Relaxed structures: amorphous SiO2/HfO2 with an oxide layer of 50% B and 50% Pb

Each slab has the added oxide between SiO2 below and HfO2 above. Learned potentials melted, quenched and relaxed it. DFT then relaxed only its middle, for up to 12 steps.

A slab (B4Hf24O106Pb4Si24), relaxed in r2SCAN:
162
Lattice="10.5 0 0 0 10.5 0 0 0 29" pbc="T T F"
O 7.79 6.24 5.196
O 4.939 6.402 5.248
O 10.41 6.859 5.186
O 6.233 4.165 5.421
O 9.533 4.225 5.527
O 2.525 7.428 5.571
O 0.733 9.463 5.558
O 2.498 0.951 5.736
O 10.414 1.648 5.843
O 7.831 2.153 5.818
Si 6.339 5.727 5.751
Si 9.263 5.832 5.779
Si 0.988 7.881 5.907
O 5.089 1.95 5.98
Si 1.001 0.464 6.184
Si 6.422 2.822 6.289
Si 9.294 2.764 6.252
Si 3.802 6.824 6.363
Si 3.625 1.691 6.648
O 2.949 3.075 7.135
O 4.55 7.909 7.328
O 3.467 5.588 7.397
O 6.349 5.993 7.358
O 9.305 6.053 7.403
O 0.857 7.606 7.509
O 1.061 4.887 7.746
O 0.977 0.293 7.79
O 7.126 8.416 7.833
O 3.947 0.714 7.881
O 9.174 3.035 7.876
O 6.599 3.22 7.876
Si 2.572 4.368 8.009
Si 0.24 6.236 8.139
Si 5.906 7.375 8.063
O 9.079 9.995 8.522
O 6.504 0.295 8.626
Si 7.905 3.385 8.853
Si 7.565 9.588 8.852
Si 4.955 0.5 9.077
Si 0.067 10.421 9.096
O 2.976 4.179 9.561
O 8.04 4.822 9.628
O 5.637 7.128 9.619
O 0.262 6.332 9.723
O 0.733 9.17 9.901
O 4.396 9.71 9.888
O 4.821 1.785 10.031
O 7.764 2.33 10.072
O 10.466 1.092 10.243
O 7.385 8.966 10.375
Si 6.386 7.751 10.885
Si 3.245 4.494 11.161
Si 8.129 5.221 11.206
Si 0.504 5.991 11.286
Si 0.998 8.897 11.48
Si 4.071 9.467 11.455
Si 4.615 1.848 11.629
O 1.766 5.071 11.63
O 4.427 5.438 11.615
O 7.305 6.586 11.552
Si 7.571 2.415 11.675
O 2.605 8.9 11.737
O 9.632 5.298 11.76
Si 10.321 1.078 11.904
O 3.571 3.03 11.923
O 5.297 8.453 11.906
O 0.552 7.442 12.005
O 7.514 4.001 12.089
O 4.128 0.404 12.213
O 6.136 1.918 12.215
O 8.73 1.451 12.264
O 0.105 9.982 12.307
O 0.761 1.977 12.778
Pb 7.102 9.698 13.634
Pb 5.56 5.309 13.749
O 6.57 7.442 14.223
O 6.171 1.321 14.902
O 5.199 9.69 14.927
Pb 1.366 1.962 14.975
O 6.772 3.669 15.107
B 5.21 0.474 15.421
B 6.917 2.407 15.408
O 10.069 3.031 15.657
Pb 9.884 8.772 15.747
Hf 5.982 7.959 15.99
O 7.737 9.592 15.971
O 0.351 0.199 16.28
O 7.978 1.951 16.262
O 4.39 0.867 16.398
B 9.03 2.912 16.433
O 4.55 6.631 16.391
O 7.416 6.862 16.849
O 8.894 3.734 17.6
O 2.874 3.936 17.631
Hf 7.693 0.095 17.809
O 5.803 9.301 17.809
O 2.317 1.387 17.992
Hf 3.936 5.533 17.952
O 9.492 9.162 17.951
O 5.896 4.644 18.087
Hf 7.812 5.483 18.099
O 2.431 9.389 18.069
Hf 0.653 0.275 18.292
Hf 4.026 0.311 18.26
O 1.92 6.315 18.419
O 6.368 1.449 18.511
O 9.827 6.21 18.458
O 9.204 1.229 18.562
B 0.649 5.947 19.123
Hf 2.467 2.992 19.32
O 4.277 7.091 19.297
Hf 9.555 3.01 19.459
Hf 5.786 3.128 19.461
Hf 2.396 8.052 19.529
O 4.141 1.859 19.614
O 7.521 6.936 19.561
Hf 9.387 7.994 19.564
Hf 5.918 8.27 19.552
O 0.718 1.952 19.72
O 0.643 4.539 19.703
O 7.645 9.556 19.817
O 7.717 4.049 19.918
O 4.093 4.381 19.93
O 0.623 9.511 19.952
O 4.234 9.563 19.981
O 0.638 6.991 20.161
O 2.411 3.19 21.588
O 5.909 3.189 21.588
O 9.41 3.189 21.589
O 2.408 8.439 21.589
O 5.91 8.44 21.591
O 9.41 8.44 21.591
O 2.411 0.465 21.784
O 5.913 0.464 21.784
O 9.41 0.463 21.788
O 2.413 5.715 21.781
O 5.91 5.714 21.785
O 9.411 5.713 21.788
Hf 0.662 4.601 22.072
Hf 4.161 4.6 22.073
Hf 7.659 4.601 22.073
Hf 0.661 9.85 22.076
Hf 4.161 9.851 22.073
Hf 7.66 9.85 22.078
Hf 2.412 1.937 23.171
Hf 5.911 1.935 23.171
Hf 9.411 1.936 23.173
Hf 2.412 7.185 23.171
Hf 5.91 7.185 23.174
Hf 9.412 7.185 23.174
O 0.661 3.227 23.542
O 4.16 3.228 23.544
O 7.657 3.227 23.544
O 0.661 8.475 23.546
O 4.157 8.479 23.543
O 7.66 8.478 23.549
O 0.661 0.788 23.598
O 4.162 0.788 23.598
O 7.66 0.788 23.602
O 0.664 6.035 23.597
O 4.162 6.038 23.6
O 7.659 6.039 23.598

A slab (B4Hf24O106Pb4Si24), relaxed in r2SCAN:
162
Lattice="10.5 0 0 0 10.5 0 0 0 29" pbc="T T F"
O 7.074 5.351 5.189
O 8.519 3.264 5.26
O 4.987 6.878 5.349
O 9.658 9.838 5.381
O 0.181 1.954 5.529
O 0.359 4.674 5.541
O 5.812 2.971 5.627
O 2.232 6.563 5.619
O 10.15 7.222 5.552
O 7.643 7.976 5.63
O 3.707 4.437 5.664
Si 6.57 6.749 5.84
Si 7.146 3.866 5.858
Si 9.993 3.36 5.952
Si 3.713 6.039 6.012
Si 0.732 6.16 6.12
Si 9.18 8.419 6.056
Si 0.029 0.477 6.18
O 3.584 1.677 6.272
Si 4.358 3.107 6.361
O 1.559 10.446 6.388
Si 2.772 0.63 7.231
O 6.54 6.491 7.428
O 7.267 3.893 7.482
O 9.779 0.637 7.625
O 9.819 3.483 7.563
O 3.912 6.239 7.616
O 9.44 8.628 7.675
O 0.684 6.24 7.75
O 3.672 9.899 7.832
O 4.418 3.445 7.931
Si 8.556 4.02 8.437
Si 5.299 6.483 8.44
O 2.139 1.494 8.459
Si 9.726 9.904 8.701
O 8.817 5.601 8.76
Si 10.335 6.14 9.103
O 5.175 7.977 9.093
Si 4.066 9.156 9.221
Si 4.689 3.837 9.47
O 5.546 5.24 9.464
O 0.689 10.008 9.559
O 8.338 3.091 9.735
O 2.713 8.374 9.679
O 0.057 7.599 9.807
O 8.633 9.917 9.838
Si 1.488 1.19 9.937
O 0.232 2.187 10.038
O 5.342 2.484 10.08
O 0.466 5.091 10.156
O 4.506 10.337 10.212
Si 1.262 8.565 10.296
O 3.408 4.24 10.383
Si 5.276 1.082 10.902
Si 9.381 2.557 10.859
O 6.72 0.468 11.086
O 2.276 0.803 11.2
Si 8.175 10.389 11.351
O 9.021 1.253 11.695
Si 0.296 4.738 11.741
O 9.537 3.769 11.927
Si 3.035 4.606 11.923
O 1.363 8.429 11.881
O 1.6 3.912 12.204
O 2.757 6.196 12.236
O 4.765 1.505 12.4
O 8.398 9.392 12.546
O 0.159 6.12 12.565
Si 1.47 7.068 12.777
O 4.144 4.059 12.931
Si 5.107 2.814 13.36
O 6.606 3.296 13.37
O 4.623 8.79 13.831
Pb 3.224 10.49 13.817
O 5.974 6.845 14.338
O 1.598 7.48 14.313
O 0.527 9.607 14.258
Pb 9.059 0.018 14.383
B 5.606 8.149 14.493
Pb 7.268 5.038 14.654
O 4.513 2.213 14.79
B 1.322 8.756 14.903
Pb 3.588 6.043 15.619
O 6.274 8.892 15.553
O 5.457 4.112 15.917
O 2.302 4.284 15.937
O 2.133 9.106 15.923
B 4.714 2.923 15.963
O 8.678 8.834 15.959
B 7.404 8.464 16.23
O 4.381 2.516 17.215
O 7.162 7.838 17.441
O 7.457 2.727 17.739
O 0.215 2.782 17.683
O 3.912 7.896 17.676
O 0.398 8.025 17.747
O 0.362 0.023 17.756
Hf 1.873 4.086 17.799
O 7.427 5.228 17.76
O 0.205 5.298 17.787
O 3.903 10.426 17.767
O 3.911 5.123 17.908
O 7.354 10.352 17.86
Hf 2.14 9.182 17.977
Hf 9.263 9.259 18.032
Hf 5.743 3.987 18.089
Hf 5.544 9.205 18.092
Hf 9.1 3.921 18.233
O 2.271 2.501 19.106
Hf 3.906 1.335 19.215
Hf 0.424 1.396 19.232
Hf 7.391 1.329 19.261
Hf 3.849 6.597 19.291
Hf 7.358 6.611 19.271
Hf 0.379 6.658 19.274
O 9.03 7.787 19.406
O 5.593 2.503 19.482
O 2.154 7.779 19.496
O 5.661 7.784 19.52
O 9.136 2.508 19.645
O 2.13 0.022 19.692
O 9.165 0.011 19.702
O 2.05 5.272 19.668
O 5.692 5.254 19.736
O 5.602 10.475 19.724
O 9.083 5.266 19.774
O 0.374 1.158 21.394
O 3.872 1.158 21.391
O 7.377 1.155 21.391
O 0.377 6.406 21.388
O 3.871 6.409 21.393
O 7.376 6.405 21.388
O 0.376 3.878 21.59
O 3.875 3.879 21.588
O 7.375 3.878 21.581
O 0.374 9.129 21.585
O 3.874 9.131 21.59
O 7.376 9.127 21.584
Hf 2.126 4.994 21.877
Hf 5.625 4.993 21.872
Hf 9.126 4.992 21.871
Hf 2.123 10.245 21.877
Hf 5.626 10.243 21.873
Hf 9.125 10.245 21.875
Hf 0.374 2.407 22.98
Hf 3.875 2.406 22.977
Hf 7.375 2.407 22.974
Hf 0.374 7.656 22.974
Hf 3.874 7.657 22.978
Hf 7.375 7.655 22.974
O 5.624 1.11 23.346
O 5.627 6.359 23.347
O 9.126 6.361 23.344
O 2.125 1.112 23.352
O 9.125 1.112 23.35
O 2.125 3.555 23.404
O 5.626 3.552 23.399
O 9.121 3.555 23.401
O 2.123 6.362 23.351
O 2.122 8.805 23.402
O 5.626 8.802 23.401
O 9.124 8.803 23.401

A slab (B4Hf24O106Pb4Si24), relaxed in r2SCAN:
162
Lattice="10.5 0 0 0 10.5 0 0 0 29" pbc="T T F"
O 1.726 0.815 5.219
O 8.563 4.352 5.272
O 9.904 9.843 5.34
O 4.494 1.259 5.418
O 8.873 7.211 5.352
O 7.326 1.817 5.543
O 9.898 2.016 5.577
O 2.766 3.223 5.6
O 5.592 3.574 5.824
Si 0.227 0.651 5.881
Si 2.967 1.622 5.911
Si 8.208 5.837 5.928
O 6.58 5.995 5.881
Si 8.563 2.838 5.958
Si 5.797 2.002 6.085
O 1.761 5.754 6.104
Si 9.53 8.482 6.167
Si 2.728 4.519 6.553
Si 5.654 4.928 6.689
O 0.451 7.987 6.721
O 4.114 5.325 6.815
Si 1.43 6.865 7.256
O 8.553 8.902 7.381
O 0.432 0.506 7.497
O 2.876 1.287 7.505
O 8.64 5.703 7.499
O 8.455 3.114 7.572
O 5.712 1.647 7.656
O 2.737 7.598 7.886
O 2.188 3.916 7.969
O 6.353 4.644 8.136
Si 7.969 4.474 8.346
Si 1.719 0.686 8.48
O 0.811 6.047 8.508
O 6.681 10.021 8.799
Si 8.082 9.222 8.878
Si 5.761 0.846 9.059
O 2.004 9.759 9.226
Si 2.814 8.326 9.322
Si 2.35 3.41 9.498
O 1.659 1.908 9.606
O 8.028 7.749 9.612
O 4.353 0.583 9.741
O 8.335 4.428 9.894
O 4.279 8.402 9.903
O 9.023 10.093 9.916
O 6.385 2.024 10.041
O 3.916 3.398 9.961
Si 1.004 6.022 10.088
O 1.612 4.55 10.438
O 2.054 7.259 10.403
Si 5.257 2.934 10.772
O 10.113 6.352 10.813
Si 8.734 7.184 10.965
O 6.051 4.276 11.226
Pb 4.513 6.678 11.24
Si 7.647 4.586 11.375
Si 9.403 10.029 11.53
Pb 3.202 0.218 11.605
O 7.64 6.215 11.67
O 0.438 10.404 11.762
O 9.032 8.435 11.94
O 4.76 2.21 12.143
O 8.381 3.781 12.5
O 8.523 0.264 12.703
O 4.321 8.3 12.714
O 1.875 2.292 12.981
B 1.212 3.319 13.56
Si 5.007 2.432 13.764
O 1.78 4.574 13.789
Pb 0.508 0.715 13.876
Pb 7.377 9.168 13.953
O 10.448 3.052 14.078
Si 3.621 7.949 14.12
O 2.028 8.458 14.082
O 4.363 0.987 14.247
O 6.534 2.577 14.162
O 4.241 3.76 14.254
Hf 8.434 3.193 14.447
O 3.673 6.34 14.37
Si 3.106 4.828 14.694
O 4.404 8.907 15.186
B 1.395 8.253 15.281
O 8.385 4.879 15.426
O 0.093 8.738 15.494
Si 4.677 10.492 15.512
O 6.301 0.061 15.684
O 8.675 1.632 15.797
O 7.702 7.191 15.831
B 8.311 5.994 16.177
O 2.772 4.598 16.255
O 2.061 7.654 16.268
O 3.611 0.441 16.647
B 10.226 9.174 16.735
Hf 7.645 0.726 17.17
O 8.951 9.316 17.161
O 8.786 6.064 17.507
O 6.455 2.13 17.738
O 0.702 9.452 17.725
O 6.03 6.218 17.777
Hf 7.372 7.65 17.859
O 1.422 2.363 18.036
O 0.852 5.861 17.995
O 6.454 9.469 17.974
Hf 2.28 4.322 18.135
Hf 2.052 7.575 18.248
Hf 2.433 0.526 18.257
O 3.293 9.102 18.731
O 4.072 3.821 18.847
O 9.097 0.809 18.9
O 3.254 6.168 18.861
O 9.13 3.934 19.198
Hf 9.871 5.76 19.295
O 3.939 0.988 19.353
Hf 5.464 2.438 19.382
Hf 10.332 2.421 19.436
Hf 5.138 5.713 19.387
O 8.807 7.749 19.413
Hf 9.939 9.466 19.489
Hf 5.143 9.588 19.479
O 1.001 0.511 19.903
O 1.069 4.161 19.925
O 5.969 7.687 19.891
O 0.864 7.838 19.87
O 6.349 0.64 20.021
O 6.34 4.185 19.987
O 5.041 2.421 21.568
O 10.291 2.421 21.562
O 5.038 5.924 21.569
O 10.289 5.923 21.564
O 5.037 9.422 21.569
O 10.288 9.421 21.563
O 2.32 2.422 21.762
O 7.568 2.423 21.766
O 2.317 5.922 21.763
O 7.566 5.925 21.767
O 2.316 9.422 21.763
O 7.565 9.423 21.766
Hf 1.205 0.673 22.046
Hf 1.206 4.17 22.047
Hf 1.204 7.672 22.047
Hf 6.455 0.673 22.054
Hf 6.456 4.173 22.052
Hf 6.453 7.674 22.056
Hf 3.791 2.421 23.153
Hf 9.043 2.422 23.15
Hf 3.789 5.921 23.153
Hf 9.042 5.923 23.15
Hf 3.788 9.422 23.153
Hf 9.042 9.422 23.15
O 5.085 0.672 23.526
O 10.337 0.673 23.518
O 5.086 4.171 23.523
O 10.337 4.17 23.518
O 5.085 7.672 23.528
O 10.337 7.673 23.521
O 2.644 0.673 23.576
O 7.896 0.673 23.579
O 2.645 4.172 23.577
O 7.898 4.175 23.578
O 2.644 7.672 23.575
O 7.897 7.674 23.579

A slab (B4Hf24O106Pb4Si24), relaxed in r2SCAN:
162
Lattice="10.5 0 0 0 10.5 0 0 0 29" pbc="T T F"
O 9.453 1.031 5.279
O 2.692 1.472 5.291
O 0.976 9.902 5.271
O 3.265 4.152 5.513
O 4.354 6.725 5.537
O 9.105 8.671 5.477
O 3.424 9.337 5.464
O 8.498 3.562 5.66
Si 9.963 10.041 5.79
O 0.69 3.065 5.909
O 5.934 4.643 5.949
Si 2.359 10.477 5.886
Si 2.338 2.895 6.041
O 8.193 6.123 6.004
Si 9.647 2.476 6.074
Si 4.397 5.188 6.152
Si 4.208 8.184 6.284
Si 7.524 4.675 6.388
Si 8.807 7.499 6.61
O 5.645 8.907 6.562
O 9.979 10.101 7.412
O 2.252 0.192 7.518
O 10.143 7.243 7.474
O 9.347 2.107 7.637
O 2.799 2.696 7.598
O 3.351 7.867 7.637
O 3.961 5.355 7.72
O 7.769 8.031 7.717
Si 6.704 9.219 7.747
O 7.481 0.161 7.764
O 7.533 4.379 7.975
Si 9.003 0.622 8.194
Si 2.952 1.328 8.462
Si 3.072 6.487 8.472
O 1.5 6.109 8.605
O 4.458 0.77 8.726
O 9.846 4.776 8.742
Si 10.468 6.312 8.796
Si 8.669 3.732 8.906
O 5.94 9.158 9.139
O 7.783 2.738 9.742
O 8.992 0.509 9.784
O 2.083 1.574 9.794
O 3.539 6.917 9.947
Si 5.212 10.358 9.922
O 10.122 6.896 10.228
O 2.397 4.177 10.424
O 6.399 0.735 10.697
Si 7.921 1.386 10.683
O 10.454 2.991 10.705
Si 1.605 2.829 10.755
O 4.209 9.508 10.914
O 5.661 7.306 11.158
Si 4.119 7.829 11.177
Si 9.768 7.539 11.671
O 8.166 7.629 11.694
O 10.451 9.003 11.678
B 9.59 3.145 11.922
O 8.665 4.29 11.854
O 8.68 1.906 11.979
Pb 3.746 4.809 12.059
O 2.105 2.411 12.274
Si 6.739 7.287 12.345
O 3.354 7.315 12.485
B 10.158 9.887 12.675
O 6.787 5.778 12.955
O 10.322 6.771 12.999
O 8.832 10.071 13.014
O 10.347 3.26 13.113
O 0.667 0.032 13.316
Si 7.886 4.605 13.256
O 6.254 8.327 13.481
Si 1.377 3.128 13.57
B 8.443 0.642 13.809
O 7.092 0.939 13.823
O 2.202 4.505 13.842
B 6.422 2.162 13.94
O 7.082 3.35 13.858
O 5.093 2.092 14.132
Pb 4.578 10.45 14.055
O 8.846 5.145 14.442
Si 9.706 6.516 14.52
O 9.296 1.163 14.731
Si 0.39 0.749 14.774
O 1.336 2.094 14.84
O 8.707 7.704 14.922
Pb 2.598 6.585 14.957
Hf 6.834 8.108 15.405
O 0.407 6.43 15.607
O 5.858 9.813 15.82
O 0.74 10.211 15.916
O 5.584 6.788 16.05
Pb 5.712 3.052 17.199
O 2.106 7.782 17.432
O 7.3 8.304 17.547
O 7.116 1.3 17.647
O 1.771 4.756 17.638
O 9.698 4.751 17.614
O 9.78 1.425 17.663
O 1.756 1.52 17.761
O 6.847 4.967 17.814
Hf 0.418 6.504 17.827
O 10.067 8.391 17.786
Hf 6.003 10.121 17.852
Hf 0.481 10.262 17.909
O 4.417 0.706 18.058
Hf 0.372 3.118 18.056
Hf 5.88 6.733 18.063
O 4.824 8.57 18.513
O 4.144 3.209 18.933
O 4.18 6.23 18.948
Hf 3.005 8.105 19.122
Hf 8.355 1.412 19.238
Hf 3.065 1.474 19.198
Hf 8.301 4.79 19.213
Hf 8.578 8.369 19.25
Hf 2.932 4.743 19.264
O 9.516 6.538 19.364
O 9.555 3.114 19.549
O 2 9.976 19.459
O 9.589 10.171 19.476
O 1.665 3.1 19.742
O 7.062 3.061 19.723
O 1.678 6.532 19.683
O 7.048 6.692 19.732
O 7.037 10.053 19.661
O 2.925 1.322 21.355
O 8.175 1.321 21.357
O 2.924 4.815 21.353
O 8.174 4.817 21.358
O 2.923 8.32 21.351
O 8.172 8.319 21.356
O 5.646 1.316 21.545
O 0.395 4.819 21.549
O 5.646 4.813 21.55
O 5.645 8.315 21.547
O 0.397 1.324 21.551
O 0.395 8.32 21.551
Hf 1.514 3.072 21.839
Hf 6.764 3.066 21.838
Hf 1.509 6.569 21.835
Hf 6.76 6.565 21.839
Hf 1.511 10.072 21.837
Hf 6.762 10.067 21.838
Hf 4.178 1.315 22.939
Hf 9.427 1.321 22.942
Hf 4.175 4.813 22.939
Hf 9.427 4.818 22.942
Hf 4.173 8.315 22.936
Hf 9.424 8.318 22.941
O 2.883 3.07 23.314
O 8.133 3.069 23.315
O 2.879 6.57 23.306
O 8.129 6.572 23.313
O 2.881 10.066 23.31
O 8.13 10.069 23.313
O 0.075 3.072 23.368
O 5.325 3.062 23.364
O 0.071 6.568 23.364
O 5.32 6.563 23.362
O 0.072 10.071 23.363
O 5.322 10.065 23.36

A slab (B4Hf24O106Pb4Si24), relaxed in r2SCAN:
162
Lattice="10.5 0 0 0 10.5 0 0 0 29" pbc="T T F"
O 9.097 1.572 5.168
O 8.231 4.339 5.256
O 7.171 6.848 5.258
O 8.261 9.441 5.313
O 0.413 10.182 5.557
Si 9.341 0.075 5.819
O 5.529 4.785 5.928
Si 7.1 5.345 5.938
Si 7.196 8.347 5.945
O 3.192 10.084 5.909
Si 8.939 3.014 5.959
O 5.653 8.899 5.963
O 5.599 0.946 6.142
O 2.897 3.779 6.381
O 10.487 3.394 6.47
Si 4.717 10.113 6.528
Si 1.708 10.411 6.54
O 1.726 1.472 6.979
O 7.702 2.66 6.983
Si 1.526 3.075 7.044
Si 4.393 4.19 6.986
Si 6.295 1.896 7.28
O 9.164 0.213 7.436
O 7.541 5.536 7.497
O 7.702 8.119 7.475
O 5.116 2.912 7.682
O 1.435 9.415 7.797
O 4.487 10.1 8.137
O 4.138 5.215 8.219
Si 7.386 6.855 8.441
O 6.744 0.899 8.472
O 1.603 3.578 8.577
Si 8.28 0.438 8.757
O 5.848 6.997 8.94
Si 1.527 8.813 9.24
O 1.379 7.192 9.271
Si 4.744 5.909 9.526
O 9.091 1.561 9.594
O 8.066 9.659 9.712
Si 4.27 10.054 9.736
O 8.373 6.734 9.758
O 2.983 9.099 9.872
O 7.446 3.561 10.139
Si 1.109 3.728 10.086
O 10.019 3.943 10.064
O 0.456 9.428 10.284
O 3.8 0.968 10.409
Si 8.877 2.884 10.46
O 5.133 4.62 10.463
O 3.681 6.668 10.46
O 5.525 9.42 10.514
Si 2.074 6.653 10.643
O 1.702 5.071 10.815
O 1.524 2.369 10.861
Si 7.082 9.587 11.013
Si 6.487 4.269 11.234
Si 8.182 6.764 11.402
Si 2.675 1.393 11.535
O 7.04 5.688 11.731
O 1.632 7.691 11.848
O 7.58 8.218 11.785
Si 0.957 9.235 11.836
O 7.204 0.321 11.983
O 8.998 2.679 12.065
O 1.994 10.497 12.104
O 9.381 6.423 12.49
O 6.485 3.326 12.566
O 3.282 2.221 12.744
O 10.279 9.441 12.895
Pb 2.855 4.394 13.199
Si 7.965 3.056 13.293
Pb 5.751 0.903 13.571
O 0.618 4.639 13.685
Si 9.754 5.424 13.828
Pb 10.348 1.017 13.947
O 8.461 4.435 13.954
O 7.898 1.781 14.25
Pb 8.592 8.547 14.402
O 6.473 9.523 14.668
O 4.92 5.15 14.767
O 5.255 7.53 14.793
B 5.426 8.858 15.214
O 9.737 6.307 15.26
B 4.735 6.392 15.301
O 2.712 3.474 15.361
O 9.976 10.072 15.614
O 9.914 2.868 16.033
O 5.434 2.444 16.095
O 4.597 9.51 16.079
Hf 4.396 4.072 16.444
O 4.037 6.332 16.517
Hf 1.296 3.128 16.633
B 6.545 2.11 16.779
B 8.91 2.35 16.769
O 7.649 2.956 16.786
Hf 10.032 6.59 17.24
O 1.26 1.202 17.41
O 8.928 8.333 17.391
O 0.735 4.899 17.526
O 6.56 0.99 17.572
O 9.079 1.245 17.555
O 0.943 8.089 17.575
Hf 10.193 9.976 17.553
O 6.294 8.16 17.746
O 2.95 3.57 17.942
O 5.745 4.829 17.85
Hf 5.108 9.997 17.95
Hf 4.962 6.718 18.31
O 8.592 6.106 18.565
O 3.929 0.864 18.701
O 3.865 8.534 18.666
Hf 7.728 8.231 19.134
Hf 2.147 1.214 19.219
Hf 7.353 4.492 19.245
Hf 7.784 1.314 19.303
O 8.731 3.085 19.341
Hf 1.883 4.745 19.265
O 3.28 6.188 19.27
Hf 2.066 8.012 19.25
O 8.892 9.965 19.286
O 1.214 9.921 19.572
O 0.788 6.439 19.739
O 6.342 9.878 19.686
O 6.264 2.814 19.767
O 1.153 2.91 19.768
O 6.34 6.473 19.796
O 2.198 1.152 21.376
O 7.45 1.159 21.383
O 7.45 4.65 21.383
O 2.2 4.656 21.377
O 2.199 8.154 21.381
O 7.449 8.154 21.382
O 4.922 1.155 21.572
O 10.171 1.153 21.572
O 4.922 4.653 21.576
O 10.172 4.655 21.574
O 4.923 8.153 21.576
O 10.171 8.155 21.575
Hf 0.786 2.904 21.858
Hf 6.039 2.904 21.868
Hf 0.787 6.405 21.864
Hf 6.036 6.403 21.866
Hf 0.787 9.904 21.862
Hf 6.037 9.905 21.863
Hf 3.45 1.152 22.962
Hf 8.702 1.154 22.966
Hf 3.45 4.652 22.964
Hf 8.702 4.653 22.967
Hf 3.451 8.152 22.965
Hf 8.701 8.153 22.966
O 2.156 2.905 23.331
O 7.407 2.907 23.346
O 2.156 6.404 23.339
O 7.407 6.405 23.338
O 2.156 9.908 23.337
O 7.407 9.908 23.337
O 4.598 2.901 23.39
O 9.85 2.903 23.387
O 4.598 6.402 23.39
O 9.849 6.404 23.39
O 4.597 9.903 23.387
O 9.849 9.904 23.39

A slab (B4Hf24O106Pb4Si24), relaxed in r2SCAN:
162
Lattice="10.5 0 0 0 10.5 0 0 0 29" pbc="T T F"
O 8.393 4.509 5.096
O 8.244 7.063 5.085
O 7.973 9.884 5.17
O 0.347 5.81 5.307
O 7.394 2.097 5.438
O 5.726 4.216 5.57
O 3.001 4.612 5.599
Si 9.213 5.822 5.622
O 9.852 1.128 5.774
Si 8.248 0.815 5.946
Si 7.237 3.66 5.874
Si 8.273 8.459 5.927
O 0.649 3.451 6.017
Si 1.443 4.853 6.11
O 4.195 2.248 6.207
Si 4.308 3.884 6.294
O 9.821 8.393 6.364
Si 0.405 1.994 6.654
O 1.873 1.411 6.904
O 9.158 5.789 7.249
O 1.326 9.439 7.174
Si 3.43 1.327 7.294
O 7.431 8.527 7.342
O 3.8 10.243 7.399
O 7.784 0.582 7.5
O 7.485 3.846 7.487
O 1.698 5.361 7.641
Si 0.031 8.687 7.766
O 4.382 4.26 7.898
O 10.147 2.132 8.049
O 3.086 7.684 7.961
Si 2.68 9.255 8.021
Si 8.338 4.94 8.345
Si 7.905 9.722 8.381
Si 1.965 6.646 8.58
O 0.535 7.417 8.637
O 9.495 9.501 8.71
O 3.798 1.893 8.766
Si 4.506 3.272 9.248
O 7.28 5.85 9.185
O 9.266 4.186 9.407
Si 10.249 2.906 9.457
O 2.328 9.59 9.622
O 7.213 9.726 9.841
O 1.169 3.531 9.894
O 5.921 2.839 9.958
O 2.315 6.255 10.056
O 3.657 3.969 10.43
O 9.836 1.737 10.476
Si 6.752 6.061 10.704
O 5.547 7.154 10.772
Si 2.212 3.811 11.112
Si 2.471 9.377 11.236
O 10.315 6.508 11.269
Si 1.418 6.488 11.386
B 9.159 7.21 11.412
O 9.086 8.576 11.397
Si 7.748 9.527 11.385
Si 6.399 3.165 11.534
O 6.207 4.787 11.486
O 4.064 9.262 11.532
O 8.012 6.519 11.597
O 8.028 2.949 11.822
O 1.838 7.988 11.825
Si 9.081 1.731 11.899
O 2.203 2.522 12.047
Si 5.154 8.151 11.995
O 8.216 0.388 12.078
O 1.809 5.076 12.088
O 1.747 0.006 12.152
O 6.522 8.984 12.299
O 5.634 2.566 12.773
Si 1.42 1.425 12.909
O 10.307 1.718 12.992
O 4.615 7.357 13.292
Pb 4.708 0.587 13.947
B 3.815 6.916 14.342
Pb 0.221 7.96 14.276
O 2.124 1.479 14.373
Pb 6.438 4.853 14.404
O 2.45 6.905 14.384
O 8.559 5.506 14.729
B 2.777 2.529 15.092
O 2.199 3.745 15.131
O 4.377 6.212 15.393
O 5.265 9.737 15.472
O 3.978 2.22 15.673
O 0.154 6.088 15.747
O 0.67 9.375 15.707
B 9.33 5.546 15.802
Hf 2.317 5.542 16.062
Pb 10.353 2.635 16.549
O 6.102 4.382 16.56
O 8.966 0.627 16.845
O 9.023 5.182 17.106
O 6.115 1.093 17.241
O 6.598 7.824 17.19
Hf 5.157 2.839 17.389
O 3.668 4.705 17.444
O 1.909 7.099 17.369
O 4.137 8.041 17.446
Hf 5.482 9.557 17.382
O 1.342 1.141 17.468
Hf 5.195 6.262 17.531
Hf 0.028 9.952 17.451
O 1.122 4.577 17.683
O 9.545 8.103 17.804
Hf 0.112 6.387 18.034
Hf 7.858 1.096 18.471
O 9.204 2.74 18.49
O 6.799 5.851 18.616
O 3.798 2.602 18.921
O 6.631 2.916 18.87
Hf 8.072 4.351 18.899
Hf 7.765 7.716 18.895
O 7.044 9.699 18.863
Hf 2.875 8.04 19.015
O 3.997 10.052 19.034
O 1.434 9.581 19.087
O 9.513 0.037 19.227
Hf 2.384 0.942 19.166
Hf 2.468 4.225 19.177
O 4.21 6.407 19.381
O 9.248 6.042 19.547
O 1.41 2.674 19.821
O 1.303 6.637 19.76
O 6.574 7.343 20.546
O 8.909 8.235 20.708
O 8.372 4.031 20.897
O 3.245 4.584 21.031
O 5.876 1.202 21.14
O 5.773 4.649 21.15
Hf 9.67 10.114 21.105
O 3.262 1.204 21.191
O 8.583 1.307 21.169
O 3.312 8.054 21.155
O 0.491 4.677 21.374
Hf 10.321 6.673 21.357
Hf 4.752 2.931 21.526
Hf 9.92 2.875 21.634
Hf 4.858 6.464 21.557
O 0.562 1.018 21.698
O 0.584 8.621 21.904
Hf 4.659 10.143 21.869
Hf 7.434 7.885 22.228
O 5.458 8.412 22.358
Hf 7.345 4.577 22.552
O 8.737 6.31 22.564
Hf 7.212 1.264 22.705
Hf 2.038 4.68 22.676
O 8.172 9.785 22.667
Hf 2.138 1.4 22.837
Hf 2.279 8.026 22.813
O 6.106 3.016 23.035
O 3.385 3.001 23.067
O 3.463 6.292 23.076
O 6.307 6.251 23.054
O 1.009 6.435 23.118
O 8.581 2.934 23.186
O 0.907 3.01 23.239
O 2.839 9.981 23.262
O 5.596 0.321 23.444
